Relaxed structures: amorphous Sb23Ge18As13Te37.7Se8.3

A learned potential made each cell by melting and quenching, and set its density. DFT then relaxed only the atoms.

A cell of the glass (As10Ge14Sb18Se7Te30), relaxed in r2SCAN-D3:
79
Lattice="13.6046 0 0 0 13.6046 0 0 0 13.6046" pbc="T T T"
Te 11.515 7.67 0.02
Se 8.305 5.325 0.074
Te 9.92 11.541 0.112
Sb 12.92 0.185 0.381
Sb 6.586 10.905 0.5
Se 4.816 6.458 0.581
Ge 3.372 8.316 0.709
Sb 1.744 5.031 0.893
As 0.174 11.264 1.054
Te 12.691 4.108 1.216
Se 1.229 7.56 1.525
As 4.056 10.514 1.623
Ge 4.594 2.578 1.73
Te 7.754 8.601 1.967
Te 7.056 3.384 2.561
Ge 6.677 12.936 2.75
Te 10.506 1.346 2.843
Te 4.241 0.315 3.131
Sb 5.191 6.176 3.255
Te 3.148 4.223 3.566
Ge 8.034 1.269 3.705
Sb 12.97 4.728 3.968
Te 11.094 6.858 4.054
Te 10.967 10.754 4.086
Te 0.556 1.243 4.27
Te 3.416 8.228 4.282
Se 6.857 11.431 4.651
Sb 0.071 10.755 4.813
Sb 11.717 2.364 5.117
Sb 8.837 5.557 5.218
Te 7.517 8.062 5.28
Sb 0.349 7.947 5.602
Te 3.363 11.793 6.173
Te 8.377 1.313 6.326
As 9.839 11.462 6.333
Sb 2.01 2.544 6.363
Ge 6.687 12.961 6.442
Te 5.885 4.108 6.505
As 4.511 0.471 6.673
As 4.443 8.306 6.704
As 11.785 7.615 7.262
Te 11.559 13.113 7.36
Te 0.119 4.373 7.497
Sb 3.794 5.797 7.505
As 13.194 11.086 7.48
Te 2.035 8.718 7.834
Ge 10.229 9.505 7.766
Ge 1.681 12.309 8.032
Se 0.811 0.927 8.128
Sb 7.864 8.305 8.107
Sb 9.41 5.863 8.15
Ge 6.978 4.928 8.757
Te 6.98 11.809 8.78
As 5.101 0.145 9.194
Te 3.451 2.624 9.588
As 5.182 6.351 9.741
Te 12.835 7.5 9.696
Sb 4.633 9.945 9.955
As 3.28 12.319 10.019
Se 10.267 10.248 10.07
Sb 0.736 3.254 10.181
Te 7.136 2.87 10.4
Sb 12.82 10.466 10.457
Ge 10.558 6.809 10.94
Te 11.288 4.133 11.035
Te 12.404 13.599 11.2
Sb 4.482 4.404 11.487
Te 1.764 5.601 11.469
Sb 9.572 13.286 11.5
Te 6.898 9.219 11.615
Te 2.442 9.133 11.853
Ge 8.979 3.647 12.128
Ge 3.218 13.212 12.408
Te 5.673 0.147 12.746
Ge 12.172 10.191 13.086
Te 1.697 1.538 13.239
Ge 8.724 7.764 13.225
Se 9.184 1.56 13.314
Ge 2.408 11.213 13.568

A cell of the glass (As10Ge14Sb18Se6Te29), relaxed in r2SCAN-D3:
77
Lattice="13.48 0 0 0 13.48 0 0 0 13.48" pbc="T T T"
Se 6.373 10.292 0.026
As 7.73 4.614 0.211
Sb 9.75 11.746 0.295
Sb 3.639 0.299 0.638
Te 13.477 2.725 0.556
Ge 9.925 3.514 1.002
Te 8.127 6.996 1.296
Sb 12.284 12.634 1.361
Te 2.188 10.329 1.749
Ge 2.295 3.624 1.934
As 6.521 3.354 1.98
Te 12.003 6.737 1.959
As 13.058 10.107 1.956
Te 9.513 10.258 2.791
As 3.757 1.799 2.865
Te 8.543 1.91 2.951
Se 2.459 5.821 2.966
Te 5.078 8.542 3.478
As 1.894 0.322 3.612
Ge 0.171 5.796 3.663
Te 5.894 12.595 3.707
Sb 10.852 12.497 3.93
Ge 6.558 4.927 3.961
Se 8.88 5.575 3.999
Te 12.676 3.44 4.341
Ge 2.664 9.663 4.299
Sb 13.147 10.87 4.54
Ge 3.456 12.082 4.6
Sb 6.96 10.239 4.805
Ge 4.711 6.355 5.081
Sb 9.571 3.518 5.529
Te 6.665 2.908 5.808
Ge 1.938 1.12 5.95
Te 11.707 8.756 5.886
Te 0.462 7.054 5.96
Te 2.717 3.549 6.45
As 8.458 7.628 6.644
Te 9.674 11.219 6.831
Se 3.475 13.05 6.891
Sb 13.457 4.075 7.047
Se 6.207 6.865 7.12
Te 13.068 1.055 7.272
Sb 9.985 5.727 7.606
Te 5.792 10.604 7.599
Sb 7.33 13.007 7.92
Te 0.433 11.075 8.144
Sb 5.867 4.156 8.227
Ge 8.234 9.373 8.517
Te 3.226 8.184 8.603
Te 9.806 2.233 8.924
Se 5.639 1.427 9.219
Sb 11.377 11.744 9.233
Ge 1.376 13.447 9.206
Sb 0.469 8.068 9.401
Sb 8.357 4.634 9.643
As 11.897 3.39 10.089
Te 1.112 5.166 10.108
Te 10.77 9.033 10.121
Te 8.141 11.965 10.406
Te 7.065 7.587 10.505
Ge 4.628 9.516 10.517
Sb 3.72 6.063 10.635
Te 3.669 12.022 11.008
Te 13.184 12.982 11.441
As 5.786 2.34 11.49
Sb 3.122 2.155 11.945
Te 10.967 5.213 11.852
Ge 11.973 1.788 12.007
Ge 6.068 12.177 11.999
Te 0.759 8.927 12.056
Sb 3.412 8.176 12.588
Te 9.464 1.486 12.692
Ge 7.947 8.619 12.724
As 10.356 9.227 12.721
Sb 0.005 5.531 13.193
As 6.243 0.728 13.341
Te 3.875 4.434 13.434

A cell of the glass (As11Ge15Sb19Se7Te31), relaxed in r2SCAN-D3:
83
Lattice="13.8178 0 0 0 13.8178 0 0 0 13.8178" pbc="T T T"
Te 12.791 7.689 0.614
Te 0.283 11.793 0.68
Te 8.43 11.993 0.721
Ge 10.775 9.497 1.008
Te 7.159 1.983 1.13
Sb 5.984 13.203 1.337
Ge 10.906 6.073 1.371
Sb 6.101 9.014 1.386
Sb 2.283 8.755 1.562
Se 9.148 7.656 1.701
Ge 9.522 0.523 1.823
Te 4.315 6.759 1.825
Se 4.142 10.608 2.067
Te 12.39 2.545 2.428
Sb 12.177 12.814 2.617
Te 2.927 0.726 2.896
Ge 6.445 3.933 2.966
Te 2.441 4.487 3.492
Te 11.658 10.143 3.623
Sb 11.511 4.922 3.741
As 6.346 12.684 3.91
As 8.751 4.468 4.077
Ge 0.453 6.122 4.319
Te 1.385 8.664 4.293
Sb 0.743 1.992 4.406
As 7.798 6.759 4.387
Te 8.651 13.803 4.411
Ge 4.793 0.601 4.705
Te 13.501 13.136 5.028
Se 5.644 2.851 5.084
As 9.564 10.571 5.111
Sb 4.069 7.494 5.63
Te 9.927 7.856 5.562
Sb 2.953 11.566 5.613
Sb 5.41 10.079 6.072
Ge 3.256 4.449 6.158
Te 10.498 1.509 6.493
Ge 9.039 3.683 6.48
Te 6.575 6.452 6.712
As 4.103 13.704 6.932
Sb 12.655 3.316 6.986
Te 0.868 5.804 7.019
Te 2.32 1.815 7.211
As 10.823 5.271 7.308
Ge 10.709 11.06 7.382
Ge 6.709 3.422 7.454
Te 12.282 8.922 7.658
Te 1.658 10.731 7.959
Te 7.059 0.782 8.262
Sb 2.874 7.872 8.332
Se 8.595 10.664 8.43
As 12.042 12.82 8.701
Te 5.297 9.597 8.887
Te 4.636 5.611 9.504
As 8.817 7.082 9.539
Ge 3.701 11.757 9.541
Te 12.762 2.749 9.731
Ge 10.838 8.432 9.742
As 10.358 5.059 9.79
Sb 10.038 0.16 10.067
Sb 3.351 3.176 10.206
Ge 5.748 1.762 10.281
As 12.955 11.195 10.362
Sb 0.522 4.973 10.584
Se 12.043 6.552 10.839
Te 7.815 3.337 10.858
Sb 8.807 11.501 10.882
Te 1.398 0.695 11.351
As 11.036 10.151 11.51
Se 5.64 13.554 11.537
Te 1.909 7.686 11.854
Te 2.984 10.817 12.033
Sb 8.545 7.554 12.214
Ge 13.281 12.82 12.213
Te 6.036 9.021 12.319
Sb 4.247 6.39 12.408
Te 11.268 0.536 12.626
Sb 3.519 13.459 13.031
Te 3.77 3.353 13.084
Te 13.597 4.231 13.203
Sb 7.612 4.977 13.18
Se 10.183 4.433 13.568
Ge 1.338 2.196 13.754

A cell of the glass (As10Ge14Sb18Se7Te30), relaxed in r2SCAN-D3:
79
Lattice="13.6046 0 0 0 13.6046 0 0 0 13.6046" pbc="T T T"
Ge 11.599 5.937 0.277
Ge 12.809 12.657 0.395
Te 12.357 1.626 0.51
Te 8.906 12.647 0.826
Te 5.109 0.412 1.195
As 9.274 6.144 1.151
Te 4.512 4.595 1.444
Ge 11.007 9.261 1.381
Sb 0.278 4.948 1.522
As 8.687 8.491 1.537
Sb 2.488 1.269 1.622
Te 1.529 12.094 1.553
As 1.621 7.25 1.925
As 11.095 11.702 1.862
Se 8.124 2.856 2.076
Ge 5.728 11.846 2.736
Ge 11.598 1.79 3.007
Te 4.484 9.106 3.052
Ge 9.192 4.701 3.179
Te 12.301 7.921 3.241
Sb 3.457 6.102 3.537
Ge 9.231 1.368 3.599
As 11.599 4.128 3.823
Te 8.314 12.52 3.969
Sb 8.239 8.671 4.191
Te 5.27 2.528 4.324
Sb 2.546 1.709 4.591
Te 1.248 4.294 4.624
Te 7.508 6.001 4.699
Te 12.954 0.516 4.754
Se 1.394 9.822 5.126
Te 4.413 12.58 5.095
As 10.731 8.3 5.279
Te 11.337 10.832 5.641
Se 9.013 2.198 5.835
Sb 3.936 9.803 5.783
Sb 11.545 2.798 6.248
Ge 7.787 12.513 6.779
Sb 0.323 6.584 6.854
Ge 0.051 10.575 6.934
Te 4.193 6.195 7.05
Te 5.606 2.65 7.111
Te 7.252 9.905 7.401
Te 11.506 5.517 7.802
Sb 5.465 13.501 7.794
Te 0.598 12.964 7.886
As 2.151 3.019 7.98
Te 9.911 12.731 8.434
As 2.115 5.419 8.576
Se 7.969 5.481 8.728
Sb 9.78 9.799 8.733
Te 13.591 8.78 8.85
Se 3.61 10.682 9.116
Ge 5.534 5.77 9.299
Te 10.005 2.231 9.385
Sb 13.552 2.425 9.476
Ge 7.475 3.018 9.486
As 3.696 2.163 9.76
Ge 2.74 8.486 9.915
As 1.44 12.394 10.433
Sb 13.184 5.159 10.455
Sb 5.963 10.576 10.493
Sb 9.395 6.659 10.741
Se 5.592 7.703 10.702
Te 6.339 0.024 10.806
Ge 4.371 4.269 11.063
Sb 9.138 13.148 11.237
Te 8.937 10.206 11.426
Sb 1.749 1.343 11.461
Te 12.606 12.07 11.492
Te 10.777 4.295 11.867
Te 6.868 3.61 12.143
Se 1.737 9.022 12.158
Te 1.666 4.708 12.548
Ge 2.816 11.206 12.639
Sb 7.232 6.456 12.731
Te 11.825 8.246 12.696
Te 5.216 10.201 13.325
Sb 3.345 6.919 13.499

A cell of the glass (As11Ge15Sb19Se6Te31), relaxed in r2SCAN-D3:
82
Lattice="13.7621 0 0 0 13.7621 0 0 0 13.7621" pbc="T T T"
Sb 6.009 1.816 0.193
Te 6.298 4.67 0.21
As 10.147 5.413 0.207
Sb 6.59 11.961 0.221
Sb 10.755 8.157 0.266
Te 8.852 1.352 0.425
Te 13.544 7.869 0.581
As 1.269 11.453 0.614
Te 3.792 9.093 1.089
Sb 0.868 0.185 1.495
As 7.383 8.628 1.561
Se 2.555 5.514 1.716
Sb 8.781 3.709 2.097
Te 11.652 11.356 2.222
Ge 3.352 3.17 2.516
Sb 0.197 4.944 2.57
Sb 5.363 7.099 2.552
Te 3.758 0.038 3.052
Te 11.297 2.711 3.131
Sb 13.41 9.027 3.185
Te 7.026 10.656 3.214
As 12.844 13.324 3.408
Se 1.172 2.741 3.615
Ge 4.3 10.681 3.617
Te 7.327 1.518 3.73
Te 10.75 8.217 3.721
Te 8.1 6.218 4.198
Te 4.517 4.247 4.904
Te 4.016 8.069 4.879
Te 0.403 6.545 4.996
Sb 11.342 5.919 5.196
Sb 9.742 2.307 5.425
Sb 0.656 12.427 5.446
Ge 4.242 0.513 5.549
As 5.969 2.259 5.857
As 10.289 13.453 5.895
Te 12.619 10.459 6.349
Te 5.378 12.046 6.305
Ge 6.394 8.673 6.449
Ge 12.599 0.247 6.682
Te 6.917 5.838 6.736
Te 12.537 2.888 6.939
Sb 2.421 3.902 6.873
Te 8.939 9.724 6.981
As 2.443 1.23 7.132
Te 11.335 6.915 7.94
Sb 2.756 7.846 8.173
Se 2.069 11.319 8.216
Te 9.075 13.548 8.247
Ge 8.926 5.798 8.51
As 8.849 3.324 8.717
Sb 4.261 5.412 8.689
Te 5.268 8.953 8.91
Ge 9.846 11.074 8.94
Ge 4.458 11.844 8.873
Ge 12.415 10.982 8.983
Se 12.873 13.418 9.046
As 3.569 0.636 9.231
Ge 11.191 2.849 9.246
Se 5.334 2.284 9.359
Te 0.92 4.008 9.854
Ge 0.922 10.652 10.212
Ge 10.872 0.562 10.341
Sb 12.164 4.993 10.538
Te 7.504 6.608 10.562
Te 1.575 8.155 10.716
Sb 8.635 10.018 11.046
As 8.762 2.687 11.145
Te 6.446 12.761 11.098
Sb 1.309 0.841 11.216
Te 11.009 8.413 11.183
Ge 6.521 1.615 11.333
Se 4.333 5.451 11.284
Sb 2.363 11.992 12.048
Ge 8.359 4.863 12.282
Sb 2 4.953 12.308
Te 12.558 0.416 13.139
Te 2.715 2.289 13.194
Te 12.139 3.925 13.257
As 5.977 9.392 13.42
Te 9.298 11.409 13.416
Ge 12.718 11.414 13.395

A cell of the glass (As10Ge14Sb18Se7Te30), relaxed in r2SCAN-D3:
79
Lattice="13.6046 0 0 0 13.6046 0 0 0 13.6046" pbc="T T T"
Sb 2.466 5.369 0.217
As 12.735 3.39 0.661
Te 2.708 0.771 0.833
As 8.346 8.146 0.862
Te 7.215 5.81 1.024
As 11.257 5.932 1.438
Ge 7.111 11.552 1.582
Se 8.638 0.606 1.824
Sb 9.298 4.16 1.986
Ge 11.257 9.736 1.968
Sb 12.623 13.328 2.128
Te 3.241 7.095 2.297
Te 6.332 9.08 2.282
As 0.152 9.794 2.308
As 10.035 7.723 2.619
Te 5.583 3.34 2.775
Te 11.808 2.378 2.968
Ge 2.462 11.161 3.203
Te 5.243 12.586 3.218
Ge 6.797 1.128 3.281
Ge 0.866 7.57 3.25
Te 1.215 3.592 3.548
Sb 12.662 5.606 3.785
Te 10.027 11.166 3.79
Te 1.219 13.472 3.83
Te 8.931 4.995 4.717
Sb 3.728 4.013 4.862
Sb 7.576 8.502 5.296
Sb 12.387 10.946 5.342
As 7.891 0.794 5.444
Sb 1.62 8.054 5.739
As 2.242 10.643 5.701
Sb 3.704 1.255 5.772
Sb 9.787 2.616 5.929
Te 6.884 11.201 5.973
Te 5.163 7.523 6.381
Te 12.494 8.347 6.447
Ge 12.892 3.765 6.711
Ge 6.102 1.778 6.776
As 6.481 4.195 6.938
Te 1.755 4.753 7.29
Sb 4.381 10.146 7.363
Te 11.045 12.088 7.51
Te 13.47 1.2 7.582
As 8.704 3.881 8.024
Te 9.048 8.236 8.005
Ge 8.767 10.901 7.969
Sb 2.505 1.791 8.315
Sb 0.946 11.488 8.519
Se 6.479 0.733 8.909
Se 3.171 12.724 8.91
Te 4.967 4.5 9.077
Te 11.947 5.021 9.138
Ge 6.683 7.175 9.161
Te 1.915 8.768 9.286
As 8.291 2.133 9.714
Sb 1.019 5.512 9.998
Ge 12.351 2.509 10.385
Te 8.896 11.894 10.439
Se 11.864 8.768 10.507
Te 5.972 9.492 10.491
Ge 6.825 3.826 10.762
Te 13.42 12.501 10.981
Te 8.252 5.952 11.098
Sb 9.327 9.152 11.098
Se 1.018 3.193 11.275
Ge 3.668 8.614 11.297
Sb 3.965 0.956 11.934
Se 4.047 6.309 11.924
Ge 12.592 10.348 12.102
Te 10.669 3.089 12.706
Te 5.91 12.504 12.785
Sb 8.151 0.636 12.888
Te 5.546 3.079 12.9
Te 0.198 6.8 12.969
Te 3.071 10.295 13.192
Sb 0.146 1.052 13.405
Ge 0.701 9.311 13.543
Se 10.696 10.904 13.512
